Relaxed point defects in Zr5Ti7O24 (Pc)

Each is one defect in a periodic cell, named by the atoms that it adds and removes. Nearby atoms may have rearranged, and its site needn't be the most stable one. Unless it was free, the lattice is the bulk crystal's, which may come from another functional.

One interstitial Cu atom (CuO96Ti28Zr20, charge +1), loosely relaxed in r2SCAN:
145
Lattice="-10.7032 0 0.0163 -5.3497 0 -10.0206 0 -14.3918 0" pbc="T T T"
O -12.429 -7.344 -9.822
O -7.076 -7.335 -9.821
O -15.12 -7.038 -9.812
O -9.765 -7.021 -9.815
O -12.307 -2.532 -9.444
O -6.9 -2.464 -9.41
O -14.837 -11.789 -9.319
O -9.478 -11.786 -9.347
O -14.104 -4.853 -9.252
O -11.383 -9.499 -9.204
O -6.043 -9.508 -9.22
O -8.719 -4.829 -9.231
O -12.13 -11.952 -8.954
O -6.776 -11.979 -8.954
O -14.899 -2.291 -9.034
O -9.506 -2.304 -9.003
O -13.979 -9.52 -8.735
O -8.626 -9.527 -8.745
O -11.297 -4.775 -8.722
O -5.947 -4.767 -8.743
O -13.839 -0.001 -8.467
O -8.457 -0.045 -8.494
O -5.799 -14.274 -8.314
O -11.048 -14.164 -8.236
Ti -7.379 -8.325 -8.158
Ti -4.727 -6.039 -8.171
Ti -12.719 -8.321 -8.148
Ti -10.044 -6.017 -8.144
Cu -12.303 -1.262 -7.94
Zr -10.31 -10.706 -7.797
Zr -4.976 -10.689 -7.793
Zr -13.047 -3.789 -7.826
Zr -7.619 -3.636 -7.825
Ti -7.423 -13.147 -7.572
Ti -12.81 -13.048 -7.551
Ti -4.74 -1.2 -7.514
Ti -9.848 -1.146 -7.455
O -11.062 -7.332 -7.304
O -5.721 -7.344 -7.311
O -13.747 -6.985 -7.324
O -8.397 -6.994 -7.319
O -8.624 -11.896 -6.885
O -13.996 -11.847 -6.852
O -4.079 -4.824 -6.752
O -5.865 -2.475 -6.842
O -11.134 -2.404 -6.794
O -12.145 -9.486 -6.697
O -6.79 -9.508 -6.714
O -9.424 -4.803 -6.725
O -13.912 -2.269 -6.603
O -8.487 -2.218 -6.575
O -6.005 -11.951 -6.45
O -11.382 -11.922 -6.434
O -9.532 -9.581 -6.215
O -4.185 -9.563 -6.215
O -12.206 -4.807 -6.228
O -6.845 -4.802 -6.241
O -7.028 -14.07 -5.968
O -12.41 -14.045 -5.948
O -4.402 -0.117 -5.892
O -9.7 -0.071 -5.835
Ti -8.098 -6.037 -5.651
Ti -5.457 -8.352 -5.645
Ti -10.79 -8.349 -5.647
Ti -13.456 -6.06 -5.633
Zr -7.841 -10.78 -5.317
Zr -13.186 -10.739 -5.283
Zr -5.183 -3.723 -5.252
Zr -10.539 -3.698 -5.248
Ti -10.8 -13.17 -5.052
Ti -5.43 -13.182 -5.058
Zr -13.344 -1.109 -4.936
Zr -7.916 -1.084 -4.888
O -12.441 -7.364 -4.799
O -7.096 -7.368 -4.81
O -9.755 -7.043 -4.817
O -4.4 -7.05 -4.825
O -9.583 -11.931 -4.372
O -4.226 -11.934 -4.373
O -6.826 -2.659 -4.337
O -12.198 -2.627 -4.342
O -6.052 -9.555 -4.212
O -11.403 -9.543 -4.205
O -8.749 -4.863 -4.222
O -3.4 -4.872 -4.236
O -4.136 -2.379 -3.988
O -9.488 -2.345 -4.016
O -6.83 -12.067 -3.949
O -12.175 -12.035 -3.922
O -8.629 -9.639 -3.719
O -3.281 -9.621 -3.716
O -11.331 -4.885 -3.711
O -5.975 -4.909 -3.717
O -11.306 -14.385 -3.508
O -5.969 -0.042 -3.528
O -3.252 -0.057 -3.289
O -8.596 -0.057 -3.245
Ti -7.399 -8.388 -3.149
Ti -2.043 -8.367 -3.144
Ti -10.061 -6.09 -3.139
Ti -4.698 -6.105 -3.135
Zr -10.367 -10.778 -2.821
Zr -5.006 -10.77 -2.82
Zr -7.639 -3.751 -2.777
Zr -2.309 -3.715 -2.797
Ti -10.196 -1.233 -2.613
Ti -4.822 -1.24 -2.574
Ti -7.471 -13.172 -2.474
Ti -2.125 -13.182 -2.495
O -11.084 -7.392 -2.305
O -5.728 -7.402 -2.314
O -8.404 -7.055 -2.307
O -3.048 -7.046 -2.301
O -11.32 -2.518 -1.89
O -5.955 -2.53 -1.88
O -8.709 -11.979 -1.803
O -3.356 -11.98 -1.818
O -6.808 -9.526 -1.689
O -1.461 -9.52 -1.699
O -9.46 -4.893 -1.715
O -4.111 -4.888 -1.714
O -11.445 -12.004 -1.473
O -6.086 -12.015 -1.496
O -8.705 -2.439 -1.524
O -3.338 -2.431 -1.489
O -9.571 -9.619 -1.232
O -4.212 -9.62 -1.235
O -6.855 -4.839 -1.192
O -1.511 -4.816 -1.21
O -9.788 -0.335 -0.959
O -7.11 -14.271 -0.877
O -1.759 -14.266 -0.911
O -4.417 -0.335 -0.948
Ti -10.789 -8.363 -0.633
Ti -5.423 -8.358 -0.633
Ti -8.126 -6.075 -0.649
Ti -2.77 -6.043 -0.627
Zr -7.874 -10.713 -0.276
Zr -2.507 -10.733 -0.284
Zr -10.532 -3.635 -0.318
Zr -5.155 -3.639 -0.304
Ti -8.201 -1.237 -0.147
Ti -2.76 -1.244 -0.085
Zr -10.68 -13.231 0.01
Zr -5.315 -13.228 -0.008

One interstitial Cu atom (CuO96Ti28Zr20, charge +3, atomic moments summing to 1.9 μB), loosely relaxed in r2SCAN:
145
Lattice="-10.7032 0 0.0163 -5.3497 0 -10.0206 0 -14.3918 0" pbc="T T T"
O -12.436 -7.355 -9.794
O -7.072 -7.343 -9.803
O -15.12 -7.029 -9.787
O -9.768 -7.019 -9.792
O -6.885 -2.468 -9.417
O -14.801 -11.837 -9.271
O -9.488 -11.805 -9.336
O -11.404 -9.51 -9.192
O -6.053 -9.507 -9.209
O -14.107 -4.839 -9.244
O -8.711 -4.844 -9.213
O -12.329 -2.368 -9.211
O -14.941 -2.23 -9.071
O -12.113 -11.967 -8.978
O -6.771 -11.972 -8.972
O -9.446 -2.33 -9.02
O -13.994 -9.525 -8.72
O -8.641 -9.526 -8.727
O -11.291 -4.757 -8.715
O -5.94 -4.763 -8.726
O -8.429 -0.026 -8.53
O -13.745 -0.044 -8.44
O -11.055 -14.348 -8.322
O -5.757 -14.253 -8.34
Ti -12.731 -8.331 -8.119
Ti -7.385 -8.32 -8.14
Ti -10.041 -6.027 -8.117
Ti -4.726 -6.035 -8.147
Zr -10.294 -10.697 -7.799
Zr -4.987 -10.678 -7.789
Zr -13.022 -3.87 -7.809
Zr -7.593 -3.652 -7.838
Ti -7.393 -13.127 -7.564
Ti -12.836 -12.931 -7.571
Cu -12.353 -1.162 -7.627
Ti -4.736 -1.179 -7.523
Ti -9.687 -1.146 -7.493
O -11.07 -7.342 -7.287
O -5.732 -7.335 -7.297
O -13.747 -6.97 -7.301
O -8.41 -6.993 -7.305
O -8.605 -11.895 -6.881
O -14.005 -11.827 -6.805
O -5.776 -2.483 -6.805
O -11.063 -2.367 -6.834
O -12.144 -9.514 -6.686
O -6.791 -9.51 -6.711
O -9.424 -4.793 -6.714
O -4.057 -4.793 -6.73
O -13.737 -2.176 -6.714
O -8.405 -2.206 -6.578
O -11.368 -12.013 -6.5
O -5.995 -11.965 -6.46
O -9.536 -9.591 -6.197
O -4.197 -9.549 -6.205
O -12.184 -4.822 -6.198
O -6.844 -4.811 -6.227
O -12.378 -14.215 -6.134
O -6.989 -14.102 -5.995
O -9.65 -0.054 -5.88
O -4.354 -0.107 -5.883
Ti -10.793 -8.356 -5.634
Ti -5.471 -8.345 -5.632
Ti -13.461 -6.07 -5.598
Ti -8.11 -6.034 -5.636
Zr -7.838 -10.771 -5.311
Zr -13.221 -10.69 -5.225
Zr -5.221 -3.766 -5.203
Zr -10.539 -3.705 -5.225
Ti -10.767 -13.183 -5.084
Ti -5.422 -13.197 -5.058
O -12.445 -7.376 -4.779
O -7.105 -7.367 -4.797
O -9.76 -7.051 -4.799
O -4.409 -7.042 -4.807
Zr -7.877 -1.072 -4.844
Zr -2.628 -1.061 -4.836
O -9.616 -11.94 -4.374
O -4.262 -11.911 -4.359
O -12.226 -2.658 -4.366
O -6.837 -2.682 -4.294
O -11.433 -9.569 -4.199
O -6.073 -9.558 -4.211
O -8.764 -4.858 -4.213
O -3.418 -4.872 -4.213
O -12.234 -12.116 -4.015
O -6.862 -12.087 -3.967
O -9.509 -2.31 -4.04
O -4.157 -2.345 -4.038
O -8.642 -9.64 -3.707
O -3.308 -9.596 -3.682
O -11.328 -4.891 -3.693
O -5.997 -4.941 -3.666
O -11.401 -0.078 -3.624
O -6.029 -0.084 -3.556
O -8.654 -0.02 -3.26
O -3.329 -0.009 -3.267
Ti -7.403 -8.39 -3.141
Ti -2.038 -8.361 -3.111
Ti -10.055 -6.097 -3.121
Ti -4.693 -6.13 -3.104
Zr -5.027 -10.754 -2.8
Zr -10.352 -10.743 -2.808
Zr -2.288 -3.749 -2.789
Zr -7.63 -3.792 -2.747
Ti -4.858 -1.253 -2.583
Ti -10.224 -1.214 -2.648
Ti -7.491 -13.156 -2.483
Ti -2.152 -13.146 -2.507
O -11.083 -7.398 -2.286
O -5.734 -7.415 -2.292
O -8.401 -7.054 -2.29
O -3.05 -7.043 -2.279
O -11.294 -2.521 -1.901
O -8.716 -11.965 -1.79
O -3.361 -11.963 -1.806
O -5.957 -2.533 -1.806
O -6.802 -9.544 -1.689
O -1.451 -9.524 -1.686
O -9.441 -4.89 -1.707
O -4.098 -4.887 -1.69
O -11.444 -12.009 -1.534
O -6.076 -12.049 -1.519
O -8.667 -2.444 -1.513
O -3.311 -2.422 -1.536
O -9.563 -9.612 -1.212
O -4.216 -9.614 -1.208
O -1.497 -4.825 -1.191
O -6.844 -4.839 -1.138
O -1.746 -14.269 -0.96
O -4.415 -0.356 -0.963
O -9.785 -0.317 -0.977
O -7.118 -14.273 -0.897
Ti -10.789 -8.354 -0.608
Ti -5.427 -8.355 -0.606
Ti -8.126 -6.088 -0.629
Ti -2.758 -6.046 -0.604
Zr -7.884 -10.689 -0.272
Zr -2.526 -10.712 -0.266
Zr -5.113 -3.662 -0.291
Zr -10.525 -3.626 -0.302
Ti -8.215 -1.236 -0.195
Ti -2.733 -1.255 -0.132
Zr -5.311 -13.258 -0.033
Zr -10.691 -13.204 -0.031

One interstitial Cu atom (CuO96Ti28Zr20, charge -1, atomic moments summing to 1.8 μB), loosely relaxed in r2SCAN:
145
Lattice="-10.7032 0 0.0163 -5.3497 0 -10.0206 0 -14.3918 0" pbc="T T T"
Zr -16.01 -13.26 -9.966
Zr -10.66 -13.242 -10.004
O -12.383 -7.352 -9.907
O -7.056 -7.356 -9.858
O -15.098 -6.99 -9.868
O -9.733 -7.01 -9.855
O -12.213 -2.419 -9.405
O -6.872 -2.439 -9.394
O -14.834 -11.785 -9.336
O -9.477 -11.795 -9.332
O -11.369 -9.525 -9.237
O -6.041 -9.535 -9.23
O -14.055 -4.797 -9.248
O -8.695 -4.835 -9.243
O -14.819 -2.327 -8.962
O -9.474 -2.344 -8.971
O -12.128 -11.992 -8.938
O -6.78 -12.001 -8.941
O -13.961 -9.512 -8.717
O -8.626 -9.527 -8.748
O -11.275 -4.745 -8.748
O -5.93 -4.726 -8.741
O -13.89 -0.022 -8.494
O -8.527 -0.045 -8.477
O -11.183 -14.285 -8.291
O -5.842 -14.294 -8.285
Ti -12.633 -8.3 -8.238
Ti -7.348 -8.311 -8.158
Ti -10.043 -6.015 -8.173
Ti -4.674 -6.022 -8.18
Zr -12.999 -3.566 -7.874
Zr -10.306 -10.705 -7.778
Zr -4.982 -10.713 -7.799
Zr -7.637 -3.631 -7.844
Ti -12.799 -13.187 -7.576
Ti -7.461 -13.171 -7.566
Ti -10.081 -1.195 -7.508
Ti -4.742 -1.202 -7.497
O -5.659 -7.386 -7.385
O -8.382 -6.976 -7.356
O -13.68 -6.895 -7.399
O -11.037 -7.367 -7.337
O -13.98 -11.934 -6.886
O -8.634 -11.908 -6.873
O -11.307 -2.389 -6.838
O -5.961 -2.414 -6.835
O -12.108 -9.541 -6.721
O -6.828 -9.542 -6.723
O -9.454 -4.846 -6.725
O -4.091 -4.808 -6.714
O -8.699 -2.355 -6.507
O -14.018 -2.307 -6.533
O -11.356 -11.965 -6.422
O -6.014 -11.976 -6.449
O -6.857 -4.778 -6.256
O -12.178 -4.695 -6.279
O -4.268 -9.713 -6.161
O -9.507 -9.594 -6.207
Cu -13.767 -8.303 -5.953
O -12.414 -14.061 -5.927
O -7.066 -14.081 -5.944
O -9.756 -0.12 -5.889
O -4.414 -0.119 -5.894
Ti -8.117 -6.017 -5.67
Ti -10.761 -8.361 -5.634
Ti -5.636 -8.303 -5.647
Ti -13.434 -5.84 -5.638
Zr -13.175 -10.886 -5.29
Zr -7.836 -10.783 -5.302
Zr -10.502 -3.651 -5.281
Zr -5.199 -3.676 -5.262
Ti -5.445 -13.19 -5.054
Ti -10.772 -13.192 -5.034
Zr -13.34 -1.138 -4.965
Zr -7.997 -1.143 -4.971
O -4.432 -6.989 -4.857
O -7.128 -7.375 -4.787
O -12.438 -7.33 -4.839
O -9.736 -7.031 -4.839
O -9.559 -11.957 -4.361
O -4.197 -11.999 -4.364
O -12.166 -2.605 -4.323
O -6.828 -2.611 -4.335
O -11.382 -9.561 -4.213
O -6.084 -9.582 -4.192
O -8.726 -4.846 -4.233
O -3.374 -4.8 -4.213
O -6.815 -12.076 -3.95
O -4.141 -2.355 -3.977
O -12.14 -12.073 -3.906
O -9.479 -2.375 -3.945
O -11.304 -4.869 -3.752
O -8.645 -9.655 -3.709
O -3.245 -9.713 -3.699
O -5.954 -4.864 -3.725
O -11.22 -14.375 -3.463
O -5.875 -14.367 -3.468
O -8.53 -0.09 -3.275
O -3.168 -0.105 -3.27
Ti -2.001 -8.391 -3.157
Ti -10.042 -6.082 -3.152
Ti -4.684 -6.112 -3.163
Ti -7.41 -8.407 -3.108
Zr -10.343 -10.78 -2.796
Zr -4.978 -10.77 -2.839
Zr -7.633 -3.714 -2.775
Zr -2.259 -3.696 -2.755
Ti -10.139 -1.227 -2.55
Ti -4.79 -1.219 -2.566
Ti -7.435 -13.188 -2.479
Ti -2.082 -13.211 -2.458
O -11.072 -7.416 -2.337
O -5.717 -7.417 -2.346
O -8.396 -7.031 -2.325
O -3.036 -7.039 -2.346
O -11.293 -2.506 -1.858
O -5.937 -2.505 -1.883
O -8.654 -11.973 -1.81
O -3.301 -12.003 -1.8
O -1.418 -9.556 -1.705
O -6.787 -9.548 -1.684
O -9.432 -4.863 -1.729
O -4.076 -4.878 -1.726
O -11.384 -12.05 -1.464
O -6.035 -12.036 -1.498
O -8.666 -2.42 -1.453
O -3.321 -2.434 -1.452
O -9.538 -9.622 -1.222
O -4.183 -9.638 -1.248
O -6.829 -4.806 -1.205
O -1.465 -4.822 -1.215
O -7.084 -14.266 -0.879
O -1.727 -14.284 -0.869
O -9.736 -0.32 -0.929
O -4.384 -0.329 -0.926
Ti -5.394 -8.357 -0.665
Ti -2.755 -6.06 -0.656
Ti -10.772 -8.358 -0.632
Ti -8.123 -6.033 -0.637
Zr -2.492 -10.715 -0.264
Zr -10.486 -3.641 -0.292
Zr -5.129 -3.639 -0.334
Zr -7.851 -10.717 -0.249
Ti -8.11 -1.212 -0.057
Ti -2.76 -1.231 -0.037

One interstitial Cu atom (CuO96Ti28Zr20, atomic moments summing to 0.9 μB), loosely relaxed in r2SCAN:
145
Lattice="-10.7032 0 0.0163 -5.3497 0 -10.0206 0 -14.3918 0" pbc="T T T"
Zr -16.011 -13.256 -9.971
Zr -10.661 -13.245 -10.008
O -12.39 -7.337 -9.88
O -7.059 -7.347 -9.855
O -15.097 -7.006 -9.854
O -9.741 -7.025 -9.845
O -12.208 -2.42 -9.41
O -6.867 -2.44 -9.397
O -14.834 -11.78 -9.339
O -9.475 -11.796 -9.338
O -11.364 -9.514 -9.232
O -6.035 -9.525 -9.237
O -14.047 -4.812 -9.246
O -8.689 -4.846 -9.237
O -14.811 -2.333 -8.959
O -9.468 -2.348 -8.968
O -12.124 -11.987 -8.936
O -6.778 -11.995 -8.94
O -8.622 -9.528 -8.753
O -13.954 -9.509 -8.718
O -11.269 -4.746 -8.75
O -5.924 -4.729 -8.743
O -13.889 -0.025 -8.497
O -8.526 -0.047 -8.48
O -11.183 -14.285 -8.295
O -5.84 -14.291 -8.289
Ti -12.636 -8.308 -8.236
Ti -7.357 -8.312 -8.167
Ti -10.044 -6.01 -8.173
Ti -4.68 -6.019 -8.179
Zr -12.996 -3.558 -7.879
Zr -10.305 -10.718 -7.783
Zr -4.984 -10.717 -7.799
Zr -7.636 -3.622 -7.844
Ti -12.8 -13.19 -7.579
Ti -7.46 -13.172 -7.57
Ti -10.082 -1.194 -7.511
Ti -4.742 -1.2 -7.501
O -5.668 -7.373 -7.38
O -13.676 -6.916 -7.385
O -11.038 -7.359 -7.327
O -8.386 -6.99 -7.347
O -13.983 -11.934 -6.891
O -8.636 -11.906 -6.878
O -11.31 -2.389 -6.842
O -5.963 -2.414 -6.839
O -12.11 -9.535 -6.719
O -6.832 -9.53 -6.725
O -9.459 -4.855 -6.72
O -4.091 -4.822 -6.709
O -8.705 -2.361 -6.503
O -14.026 -2.318 -6.528
O -11.361 -11.962 -6.422
O -6.018 -11.97 -6.447
O -6.859 -4.778 -6.257
O -12.179 -4.7 -6.279
O -4.269 -9.709 -6.161
O -9.512 -9.59 -6.211
O -12.414 -14.06 -5.93
O -7.065 -14.078 -5.947
Cu -13.766 -8.301 -5.932
O -9.757 -0.121 -5.892
O -4.413 -0.122 -5.897
Ti -8.11 -6.017 -5.673
Ti -10.753 -8.36 -5.641
Ti -5.636 -8.304 -5.646
Ti -13.431 -5.839 -5.642
Zr -13.178 -10.896 -5.297
Zr -7.833 -10.791 -5.306
Zr -5.196 -3.666 -5.269
Zr -10.498 -3.639 -5.287
Ti -5.444 -13.193 -5.058
Ti -10.771 -13.194 -5.038
Zr -13.339 -1.141 -4.968
Zr -7.996 -1.142 -4.975
O -4.432 -6.994 -4.854
O -7.128 -7.372 -4.777
O -12.436 -7.322 -4.816
O -9.746 -7.045 -4.821
O -9.555 -11.956 -4.367
O -4.194 -11.998 -4.368
O -12.161 -2.607 -4.327
O -6.824 -2.612 -4.34
O -6.082 -9.578 -4.189
O -11.376 -9.542 -4.208
O -8.718 -4.857 -4.226
O -3.361 -4.812 -4.213
O -4.134 -2.362 -3.972
O -12.136 -12.066 -3.907
O -6.81 -12.072 -3.949
O -9.472 -2.38 -3.94
O -11.297 -4.869 -3.752
O -8.642 -9.656 -3.712
O -3.245 -9.706 -3.698
O -5.946 -4.865 -3.727
O -11.221 -14.373 -3.466
O -5.877 -14.367 -3.472
O -8.532 -0.091 -3.278
O -3.17 -0.105 -3.274
Ti -2.012 -8.396 -3.154
Ti -10.042 -6.07 -3.151
Ti -4.688 -6.108 -3.167
Ti -7.412 -8.412 -3.112
Zr -10.34 -10.788 -2.804
Zr -4.983 -10.782 -2.843
Zr -7.633 -3.702 -2.778
Zr -2.26 -3.683 -2.757
Ti -10.141 -1.225 -2.553
Ti -4.79 -1.217 -2.569
Ti -7.437 -13.19 -2.484
Ti -2.084 -13.211 -2.463
O -11.067 -7.394 -2.325
O -5.714 -7.407 -2.335
O -3.038 -7.057 -2.332
O -8.394 -7.038 -2.31
O -11.296 -2.507 -1.86
O -5.94 -2.507 -1.887
O -8.659 -11.974 -1.814
O -3.306 -12 -1.806
O -6.794 -9.536 -1.675
O -1.428 -9.54 -1.709
O -9.437 -4.868 -1.721
O -4.078 -4.887 -1.723
O -11.393 -12.039 -1.463
O -6.043 -12.03 -1.495
O -8.67 -2.426 -1.45
O -3.326 -2.439 -1.447
O -4.189 -9.635 -1.25
O -9.544 -9.617 -1.227
O -6.833 -4.812 -1.209
O -1.47 -4.824 -1.217
O -7.083 -14.266 -0.884
O -1.727 -14.281 -0.873
O -9.736 -0.323 -0.93
O -4.383 -0.333 -0.928
Ti -5.391 -8.36 -0.67
Ti -2.753 -6.052 -0.655
Ti -10.766 -8.356 -0.636
Ti -8.117 -6.031 -0.645
Zr -7.851 -10.73 -0.255
Zr -2.492 -10.728 -0.268
Zr -10.487 -3.63 -0.291
Zr -5.126 -3.628 -0.337
Ti -8.108 -1.21 -0.06
Ti -2.757 -1.228 -0.039

One interstitial Cu atom (CuO96Ti28Zr20, charge +2, atomic moments summing to 1 μB), loosely relaxed in r2SCAN:
145
Lattice="-10.7032 0 0.0163 -5.3497 0 -10.0206 0 -14.3918 0" pbc="T T T"
O -12.44 -7.357 -9.817
O -7.081 -7.335 -9.816
O -15.127 -7.038 -9.804
O -9.769 -7.024 -9.81
O -12.294 -2.509 -9.406
O -6.885 -2.457 -9.418
O -14.816 -11.82 -9.293
O -9.483 -11.809 -9.345
O -14.114 -4.856 -9.264
O -11.4 -9.507 -9.201
O -6.05 -9.505 -9.219
O -8.717 -4.837 -9.228
O -14.893 -2.275 -9.057
O -12.114 -11.964 -8.951
O -6.768 -11.971 -8.956
O -9.463 -2.321 -9.021
O -13.991 -9.525 -8.731
O -8.633 -9.529 -8.743
O -11.3 -4.784 -8.729
O -5.948 -4.764 -8.744
O -8.46 -0.022 -8.523
O -13.757 -0.046 -8.431
O -11.101 -14.318 -8.264
O -5.774 -14.268 -8.334
Ti -7.381 -8.323 -8.156
Ti -4.729 -6.036 -8.163
Ti -12.733 -8.325 -8.138
Ti -10.036 -6.028 -8.138
Zr -13.028 -3.836 -7.86
Zr -10.3 -10.699 -7.808
Zr -4.986 -10.683 -7.796
Zr -7.604 -3.649 -7.843
Ti -7.41 -13.129 -7.571
Cu -12.394 -1.186 -7.627
Ti -12.816 -12.971 -7.53
Ti -4.732 -1.184 -7.53
Ti -9.744 -1.15 -7.484
O -11.071 -7.337 -7.307
O -5.73 -7.338 -7.31
O -13.751 -6.971 -7.32
O -8.408 -6.995 -7.315
O -8.611 -11.892 -6.887
O -14.003 -11.823 -6.831
O -4.069 -4.795 -6.753
O -5.792 -2.481 -6.825
O -11.092 -2.381 -6.85
O -12.153 -9.493 -6.691
O -6.793 -9.51 -6.717
O -9.427 -4.791 -6.731
O -13.761 -2.187 -6.699
O -8.43 -2.204 -6.588
O -11.36 -11.954 -6.471
O -6 -11.96 -6.454
O -9.537 -9.581 -6.211
O -4.196 -9.552 -6.212
O -12.201 -4.801 -6.228
O -6.848 -4.809 -6.244
O -7.011 -14.085 -5.987
O -12.417 -14.026 -5.94
O -9.681 -0.064 -5.865
O -4.378 -0.117 -5.894
Ti -10.797 -8.351 -5.65
Ti -5.468 -8.348 -5.642
Ti -13.461 -6.052 -5.627
Ti -8.112 -6.038 -5.648
Zr -7.841 -10.774 -5.31
Zr -13.202 -10.705 -5.248
Zr -5.216 -3.76 -5.224
Zr -10.544 -3.696 -5.245
Ti -10.786 -13.183 -5.06
Ti -5.426 -13.191 -5.061
Zr -7.892 -1.078 -4.861
Zr -2.641 -1.063 -4.875
O -12.449 -7.357 -4.796
O -7.11 -7.37 -4.809
O -9.765 -7.04 -4.819
O -4.412 -7.038 -4.825
O -9.587 -11.929 -4.379
O -4.234 -11.929 -4.371
O -12.214 -2.631 -4.368
O -6.842 -2.681 -4.33
O -6.067 -9.558 -4.215
O -11.421 -9.542 -4.206
O -8.769 -4.856 -4.229
O -3.421 -4.866 -4.23
O -4.152 -2.353 -4.036
O -9.507 -2.318 -4.041
O -6.832 -12.073 -3.946
O -12.171 -12.032 -3.935
O -8.642 -9.637 -3.715
O -3.301 -9.604 -3.703
O -11.339 -4.883 -3.714
O -6.002 -4.939 -3.697
O -6.001 -0.071 -3.555
O -11.345 -0.02 -3.542
O -8.621 -0.034 -3.253
O -3.292 -0.021 -3.265
Ti -7.403 -8.394 -3.147
Ti -2.045 -8.358 -3.135
Ti -10.068 -6.091 -3.139
Ti -4.699 -6.121 -3.117
Zr -10.368 -10.77 -2.83
Zr -5.022 -10.776 -2.81
Zr -7.642 -3.779 -2.775
Zr -2.302 -3.727 -2.805
Ti -10.198 -1.22 -2.616
Ti -4.842 -1.247 -2.585
Ti -7.476 -13.167 -2.469
Ti -2.129 -13.152 -2.496
O -11.091 -7.39 -2.303
O -5.737 -7.414 -2.307
O -8.411 -7.057 -2.312
O -3.056 -7.042 -2.297
O -11.309 -2.519 -1.903
O -5.954 -2.542 -1.875
O -8.713 -11.98 -1.796
O -3.355 -11.962 -1.823
O -6.809 -9.546 -1.694
O -1.468 -9.514 -1.696
O -9.457 -4.891 -1.723
O -4.113 -4.885 -1.709
O -11.45 -11.993 -1.483
O -6.075 -12.048 -1.491
O -8.689 -2.437 -1.54
O -3.32 -2.416 -1.528
O -9.573 -9.621 -1.226
O -4.221 -9.623 -1.224
O -6.86 -4.849 -1.177
O -1.509 -4.816 -1.211
O -9.776 -0.333 -0.958
O -4.426 -0.349 -0.956
O -7.111 -14.284 -0.886
O -1.753 -14.258 -0.932
Ti -8.133 -6.095 -0.652
Ti -10.793 -8.363 -0.63
Ti -5.429 -8.362 -0.624
Ti -2.77 -6.041 -0.622
Zr -7.881 -10.708 -0.271
Zr -2.516 -10.728 -0.282
Zr -10.53 -3.631 -0.318
Zr -5.158 -3.64 -0.297
Ti -8.167 -1.279 -0.168
Ti -2.747 -1.249 -0.12
Zr -5.326 -13.268 0.008
Zr -10.679 -13.22 -0.019
